Relaxed surfaces of Ba2In5As5 (Pnma)

Miller indices refer to the conventional cell with roughly a = 17.5 Å, b = 4.3 Å, c = 18.0 Å. A slab's termination, or an adsorbate's site, needn't be the most stable one. Unless it was free, the lattice is the bulk crystal's, which may come from another functional.

A (211) slab (60 As, 24 Ba and 60 In atoms), relaxed in r2SCAN+rVV10:
144
Lattice="18.5086 0 0 -1.9949 19.4658 0 0 0 27.4589" pbc="T T F"
As 2.963 3.262 7.835
As 10.777 7.292 8.172
In 17.231 11.781 8.311
In 12.724 8.963 8.417
Ba 16.705 15.584 8.533
Ba 8.477 5.221 8.824
In 9.552 11.511 8.925
As 14.137 17.474 8.908
Ba 3.851 6.081 9.135
As 12.305 11.539 9.062
As 14.826 7.696 9.166
As 3.917 16.424 9.186
In 15.98 19.279 9.187
In 4.719 1.999 9.284
As 6.597 7.793 9.303
In 8.989 8.826 9.275
As 8.609 13.909 9.343
As 2.9 10.046 9.628
In 0.218 9.888 9.838
Ba 11.868 14.932 9.794
In 14.857 2.041 9.912
As 17.591 2.329 9.917
In 6.317 12.62 9.938
As 0.241 13.515 9.906
Ba 7.096 16.753 9.887
As -0.38 18.069 9.896
In 14.823 11.992 9.957
In 1.789 2.965 10.161
In 12.335 18.826 10.215
In 3.905 18.991 10.264
In 5.459 9.906 10.39
As 10.117 17.561 10.537
As 13.809 4.314 10.6
As 8.44 0.548 10.656
As 5.912 4.057 10.711
Ba 16.887 5.527 10.732
As 4.411 14.412 10.659
In 2.429 12.379 10.836
In 15.505 9.413 10.954
As 14.89 14.365 11.047
In 11.727 2.839 11.33
Ba 12.135 6.948 11.273
Ba 1.648 16.11 11.504
In 2.339 0.568 11.567
As 1.78 5.348 11.569
In 10.9 0.161 11.651
In 11.764 11.034 11.708
As 9.788 4.611 11.788
As 9.721 9.302 11.931
In 7.841 2.759 11.997
As -0.715 8.614 12.084
In -1.29 13.447 12.097
In 8.594 13.632 12.1
Ba 15.629 17.325 12.234
Ba 7.342 6.865 12.478
In 17.121 1.786 12.557
In 4.056 4.342 12.69
Ba 2.545 8.464 12.741
As 2.612 19.075 12.666
As 15.128 0.002 12.813
As 11.223 13.453 12.815
As 13.712 9.671 12.955
In 8.002 11.021 13.032
As 5.684 9.694 13.064
As 7.501 15.871 13.071
In 13.972 4.025 13.33
In 5.199 14.493 13.285
In -0.825 10.991 13.397
In 13.873 13.952 13.51
As 1.906 11.806 13.555
As 0.636 0.458 13.67
Ba 10.824 16.802 13.709
As -0.636 15.418 13.788
Ba 5.689 18.54 13.75
In 4.635 1.924 13.949
As 16.603 4.07 13.904
In 0.825 4.886 14.062
In 4.537 11.852 14.129
In 13.31 1.383 14.173
As 11.008 0.006 14.388
In 10.507 4.856 14.427
As 12.825 6.182 14.395
As 4.797 6.206 14.504
As 7.285 2.423 14.644
As 3.381 15.875 14.646
Ba 15.963 7.412 14.718
In 14.453 11.535 14.769
As 13.902 16.267 14.793
In 1.388 14.09 14.902
Ba 11.166 9.011 14.981
Ba 0.885 18.017 15.225
In 9.915 2.244 15.359
In 1.29 2.429 15.362
As 0.715 7.263 15.375
As 8.787 6.575 15.528
In 10.668 13.117 15.462
As 8.721 11.265 15.671
In 6.745 4.842 15.751
In 7.608 15.716 15.807
As 16.728 10.528 15.89
In 16.17 15.308 15.892
Ba 14.865 19.232 15.955
In 6.782 13.038 16.128
Ba 6.374 8.928 16.186
As 3.618 1.512 16.412
In 3.003 6.464 16.505
In 16.08 3.498 16.623
Ba 1.621 10.35 16.727
As 12.597 11.819 16.748
As 14.097 1.464 16.8
As 10.068 15.328 16.803
As 4.7 11.563 16.859
As 6.396 17.781 16.922
In 13.05 5.971 17.069
In 12.609 16.352 17.195
In 4.179 16.516 17.244
In 16.719 12.912 17.298
In 12.192 3.257 17.521
In 3.686 3.884 17.502
As 0.918 13.548 17.542
In 3.651 13.836 17.547
As -0.241 2.362 17.553
In -0.218 5.989 17.621
As -1.615 17.273 17.563
Ba 9.418 18.59 17.572
Ba 6.64 0.945 17.664
As 15.609 5.831 17.831
As 9.9 1.967 18.115
In 9.519 7.051 18.184
As 11.912 8.083 18.156
In 13.79 13.877 18.175
As 3.683 8.181 18.293
Ba 14.658 9.796 18.324
In 0.533 16.063 18.272
As 12.597 18.919 18.273
As 6.204 4.337 18.397
In 8.956 4.365 18.533
Ba 10.031 10.655 18.635
As 2.377 17.868 18.551
Ba 1.803 0.292 18.926
In 5.785 6.913 19.042
In 1.278 4.096 19.148
As 7.731 8.584 19.287
As 15.546 12.615 19.624

A (310) slab (60 As, 24 Ba and 60 In atoms), relaxed in r2SCAN+rVV10 with the first 62 atoms held:
144
Lattice="18.0029 0 0 0 21.7993 0 0 0 28.8433" pbc="T T F"
As 11.266 13.307 12.126
In 2.285 13.095 12.281
Ba 11.356 16.753 12.262
As 13.26 9.234 12.448
As 9.215 9.338 12.371
As 3.433 20.092 12.478
As 7.972 16.188 12.677
As 10.031 19.788 12.701
As 4.743 4.943 12.93
As 14.569 15.884 12.9
As 8.788 4.839 13.007
In 15.718 1.082 13.098
Ba 6.647 19.223 13.116
In 3.979 0.766 13.329
As 6.737 0.87 13.253
Ba 15.82 18.913 13.343
In 9.507 0.519 13.51
In 7.952 11.445 13.491
In 5.613 15.117 13.463
In 0.505 4.029 13.6
In 14.614 11.23 13.648
In 16.953 14.902 13.62
In 12.98 3.782 13.782
Ba 6.819 7.434 13.768
As 15.738 3.678 13.858
In 6.716 3.466 14.013
Ba 15.648 7.124 13.995
As 17.79 21.508 14.104
As 5.568 10.463 14.211
As 13.744 21.404 14.181
As 1.03 6.559 14.409
As 16.973 10.159 14.434
As 12.435 6.255 14.632
As 0.213 17.009 14.739
As 4.259 17.113 14.662
Ba 2.355 9.594 14.848
In 11.287 13.252 14.83
As 2.265 13.04 14.985
Ba 11.184 9.284 15.075
In 5.023 12.936 15.062
In 1.05 1.816 15.223
In 3.388 5.487 15.195
In 17.498 12.689 15.243
In 8.496 16.199 15.333
In 12.39 1.601 15.381
In 10.051 5.273 15.353
In 14.024 15.952 15.514
Ba 2.183 19.604 15.5
As 11.266 15.848 15.591
In 2.285 15.636 15.746
Ba 11.356 19.294 15.728
As 9.215 11.879 15.837
As 3.433 0.834 15.943
As 13.26 11.774 15.913
As 7.972 18.729 16.142
As 10.031 0.53 16.166
As 4.743 7.484 16.395
As 14.569 18.425 16.365
As 8.788 7.379 16.472
In 15.718 3.622 16.563
Ba 6.647 21.764 16.581
As 6.737 3.411 16.718
In 11.31 7.893 8.353
As 11.279 10.56 8.622
As 13.384 6.535 8.919
As 9.172 6.574 8.864
Ba 11.275 13.626 8.947
In 14.009 10.867 9.116
In 8.549 11.041 9.131
As 14.565 13.441 9.329
As 7.993 13.589 9.272
In 7.852 8.532 9.982
Ba 15.891 16.386 9.986
In 15.7 20.286 10.017
In 14.698 8.378 10.167
As 15.701 1.128 10.318
Ba 6.878 5.04 10.319
Ba 15.611 4.576 10.44
In 5.744 12.668 10.481
As 13.676 18.745 10.47
As 17.838 18.902 10.452
In 0.391 1.474 10.722
As 5.445 7.825 10.684
In 16.702 12.402 10.736
In 13.029 1.219 10.893
As 0.996 4.04 10.857
As 17.025 7.525 10.964
As 12.448 3.747 11.057
As 4.207 14.623 11.234
Ba 2.258 7.136 11.287
As 0.206 14.479 11.299
In 11.287 10.667 11.39
As 2.204 10.55 11.453
Ba 11.184 6.649 11.63
In 4.858 10.216 11.574
In 17.63 9.934 11.808
In 1.095 20.793 11.755
In 8.513 13.727 11.94
In 12.34 20.533 11.869
In 13.983 13.47 12.028
Ba 2.196 17.117 11.963
In 3.1 3.07 12.152
In 10.349 2.838 12.34
In 7.654 13.88 16.503
In 14.903 13.648 16.691
In 4.02 3.248 16.815
In 9.49 2.991 16.904
Ba 15.807 21.4 16.881
In 0.373 6.783 17.035
In 5.663 17.984 16.975
In 16.908 17.724 17.088
Ba 6.819 10.069 17.213
In 13.145 6.502 17.269
As 15.799 6.168 17.391
As 17.797 2.238 17.544
In 6.716 6.05 17.453
As 13.796 2.095 17.609
Ba 15.745 9.582 17.556
As 5.555 12.971 17.786
As 0.978 9.192 17.879
As 17.007 12.678 17.986
In 4.974 15.499 17.95
In 1.301 4.316 18.107
In 17.611 15.244 18.121
As 12.558 8.893 18.16
In 12.259 4.05 18.362
Ba 2.392 12.142 18.403
As 0.165 19.615 18.391
As 4.327 19.772 18.373
Ba 11.125 11.678 18.524
As 2.302 15.59 18.525
In 3.305 8.339 18.677
In 2.303 18.231 18.826
Ba 2.112 0.332 18.857
In 10.151 8.186 18.861
As 3.438 3.277 19.515
As 10.01 3.128 19.572
In 9.454 5.677 19.712
In 3.994 5.851 19.727
Ba 6.728 3.092 19.896
As 4.619 10.182 19.924
As 8.831 10.144 19.979
As 6.724 6.158 20.221
In 6.693 8.825 20.49

A (310) slab (100 As, 40 Ba and 100 In atoms), relaxed in r2SCAN+rVV10 with the first 62 atoms held:
240
Lattice="18.0029 0 0 0 21.7993 0 0 0 35.7734" pbc="T T F"
As 11.266 15.848 15.591
In 2.285 15.636 15.746
Ba 11.356 19.294 15.728
As 9.215 11.879 15.837
As 3.433 0.834 15.943
As 13.26 11.774 15.913
As 7.972 18.729 16.142
As 10.031 0.53 16.166
As 4.743 7.484 16.395
As 14.569 18.425 16.365
As 8.788 7.379 16.472
In 15.718 3.622 16.563
Ba 6.647 21.764 16.581
As 6.737 3.411 16.718
In 3.979 3.307 16.794
Ba 15.82 21.454 16.808
In 5.613 17.657 16.928
In 9.507 3.059 16.975
In 7.952 13.986 16.956
In 0.505 6.57 17.065
In 14.614 13.771 17.113
In 16.953 17.443 17.085
In 12.98 6.322 17.247
Ba 6.819 9.975 17.233
As 15.738 6.218 17.323
In 6.716 6.007 17.478
Ba 15.648 9.665 17.46
As 13.744 2.145 17.646
As 17.79 2.25 17.569
As 5.568 13.004 17.676
As 1.03 9.1 17.875
As 16.973 12.7 17.899
As 12.435 8.795 18.098
As 4.259 19.654 18.128
As 0.213 19.549 18.204
Ba 2.355 12.134 18.313
In 11.287 15.792 18.295
Ba 11.184 11.825 18.54
In 5.023 15.477 18.527
As 2.265 15.581 18.45
In 1.05 4.357 18.688
In 3.388 8.028 18.66
In 17.498 15.229 18.708
In 12.39 4.142 18.846
In 10.051 7.813 18.818
In 8.496 18.74 18.798
Ba 2.183 0.345 18.966
In 14.024 18.492 18.979
As 11.266 18.388 19.056
Ba 11.356 0.036 19.193
In 2.285 18.177 19.211
As 9.215 14.42 19.302
As 3.433 3.375 19.408
As 13.26 14.315 19.378
As 10.031 3.07 19.631
As 7.972 21.27 19.607
As 14.569 20.965 19.83
As 8.788 9.92 19.937
As 4.743 10.025 19.86
Ba 6.647 2.505 20.046
In 15.718 6.163 20.028
As 6.737 5.952 20.183
In 11.294 7.834 8.364
As 11.28 10.507 8.612
As 13.355 6.45 8.925
As 9.161 6.497 8.854
Ba 11.279 13.578 8.984
In 14.02 10.814 9.103
In 8.553 10.982 9.132
As 8.015 13.539 9.281
As 14.541 13.394 9.358
In 7.809 8.46 9.903
Ba 15.877 16.321 9.996
In 15.662 20.224 10.04
In 14.749 8.301 10.055
As 15.662 1.067 10.296
Ba 15.571 4.502 10.446
Ba 6.866 4.944 10.379
In 5.757 12.635 10.473
As 13.644 18.661 10.481
As 17.793 18.838 10.53
In 0.367 1.404 10.738
As 5.425 7.76 10.672
In 16.661 12.37 10.792
As 0.989 3.942 10.949
In 13 1.152 10.964
As 17.035 7.462 10.971
As 12.373 3.652 11.141
As 4.192 14.585 11.165
Ba 2.279 7.016 11.293
As 0.18 14.442 11.302
As 2.19 10.469 11.43
In 11.284 10.574 11.373
In 4.858 10.172 11.529
Ba 11.141 6.58 11.639
In 12.2 20.45 11.727
In 1.19 20.734 11.676
In 17.604 9.891 11.82
In 8.52 13.657 11.956
Ba 2.175 17.017 11.975
In 13.972 13.482 12.061
In 2.282 13.018 12.22
As 11.268 13.193 12.178
In 3.081 2.87 12.315
As 9.15 9.299 12.298
As 13.372 9.253 12.323
As 3.562 19.963 12.323
Ba 11.319 16.705 12.364
In 10.306 2.683 12.539
As 7.998 16.148 12.671
As 9.953 19.616 12.723
As 4.713 4.838 12.944
As 14.549 15.917 12.925
As 6.788 0.866 13.05
Ba 6.668 19.113 13.021
In 15.72 1.038 13.069
As 8.748 4.773 13.051
In 4.164 0.482 13.325
In 5.586 15.116 13.405
Ba 15.828 18.888 13.399
In 7.941 11.392 13.494
In 9.357 0.24 13.565
In 0.425 4.1 13.634
In 14.627 11.236 13.635
In 16.957 14.915 13.66
As 15.724 3.625 13.848
In 13.008 3.84 13.798
Ba 6.757 7.441 13.759
In 6.688 3.328 14.028
Ba 15.659 7.171 13.961
As 13.648 21.445 14.015
As 17.848 21.536 14.011
As 5.551 10.464 14.171
As 1.045 6.584 14.407
As 16.946 10.18 14.463
As 12.439 6.291 14.634
As 0.228 17.031 14.735
As 4.26 17.099 14.662
Ba 2.35 9.7 14.756
In 11.286 13.249 14.893
Ba 11.182 9.299 15.028
In 5.023 12.947 15.047
As 2.259 13.057 14.981
In 1.067 1.823 15.218
In 3.378 5.508 15.231
In 17.522 12.699 15.265
In 8.475 16.187 15.313
In 12.375 1.595 15.379
In 10.057 5.3 15.4
Ba 2.231 19.607 15.423
In 14.016 15.956 15.543
In 3.987 5.843 20.23
Ba 15.772 2.193 20.35
In 7.946 16.499 20.373
In 5.628 20.204 20.394
In 9.528 5.613 20.46
In 0.481 9.1 20.509
In 14.625 16.291 20.543
In 16.936 19.976 20.555
In 12.98 8.852 20.727
Ba 6.821 12.5 20.745
As 15.744 8.742 20.793
In 6.717 8.551 20.881
As 17.774 4.768 21.039
Ba 15.653 12.099 21.017
As 13.743 4.7 21.111
As 5.564 15.508 21.139
As 1.057 11.619 21.31
As 16.958 15.215 21.366
As 12.452 11.335 21.602
In 11.315 18.471 21.745
As 0.155 0.263 21.763
As 4.355 0.354 21.759
Ba 2.344 14.628 21.812
As 2.279 18.174 21.926
Ba 11.246 14.358 22.015
In 4.995 17.959 21.975
In 1.046 6.884 22.114
In 3.376 10.563 22.139
In 17.578 17.699 22.139
In 8.646 21.559 22.208
In 10.062 10.408 22.279
Ba 2.175 2.912 22.374
In 12.417 6.684 22.369
In 13.839 21.318 22.448
As 9.255 17.027 22.722
In 2.283 20.761 22.704
As 11.215 20.933 22.724
Ba 11.335 2.687 22.752
As 3.454 5.882 22.849
As 13.29 16.962 22.829
As 8.05 2.183 23.05
As 10.005 5.651 23.102
In 7.697 19.117 23.234
Ba 6.684 5.094 23.41
As 14.441 1.836 23.45
As 4.631 12.546 23.45
As 8.853 12.5 23.476
In 14.922 18.929 23.459
As 6.735 8.606 23.595
In 15.721 8.781 23.554
In 4.031 8.317 23.713
Ba 15.828 4.782 23.798
In 9.482 8.142 23.818
In 5.803 1.35 24.047
In 0.399 11.908 23.953
In 16.813 1.065 24.097
Ba 6.862 15.22 24.134
In 13.145 11.627 24.245
As 15.813 11.331 24.343
In 6.719 11.225 24.4
As 17.823 7.357 24.471
Ba 15.724 14.783 24.481
As 13.811 7.214 24.609
As 5.63 18.147 24.632
As 0.968 14.337 24.803
As 17.014 17.857 24.825
In 5.003 20.648 24.809
In 1.342 9.429 24.981
In 17.636 20.395 25.035
As 12.578 14.039 25.102
As 0.21 2.961 25.243
As 4.359 3.139 25.293
In 12.246 9.164 25.3
Ba 2.432 17.297 25.328
Ba 11.137 16.855 25.394
As 2.341 20.732 25.477
In 2.341 1.575 25.733
In 3.254 13.498 25.718
Ba 2.126 5.479 25.777
In 10.194 13.34 25.87
As 3.462 8.405 26.415
As 9.988 8.26 26.492
In 9.449 10.817 26.642
In 3.983 10.985 26.67
Ba 6.724 8.222 26.789
As 4.648 15.35 26.848
As 8.842 15.302 26.92
As 6.723 11.292 27.161
In 6.709 13.965 27.409
